Relaxed crystal structures

LiV2F6 (P42nm), relaxed in PBE+U:
{"group": "P4_2nm", "cell": {"a": 4.764, "c": 9.413}, "sites": [["Li", "2a", 0, 0, 0], ["V", "2a", 0, 0, 0.3339], ["V", "2a", 0, 0, 0.6695], ["F", "4c", 0.3065, 0.3065, 0.009], ["F", "4c", 0.3079, 0.3079, 0.3301], ["F", "4c", 0.2921, 0.2921, 0.6686]]}

VMoF6 (R-3), relaxed in r2SCAN+U:
{"group": "R-3", "cell": {"a": 5.118, "c": 13.952}, "sites": [["Mo", "3a", 0, 0, 0], ["V", "3b", 0, 0, 0.5], ["F", "18f", 0.0382, 0.3467, 0.0854]]}
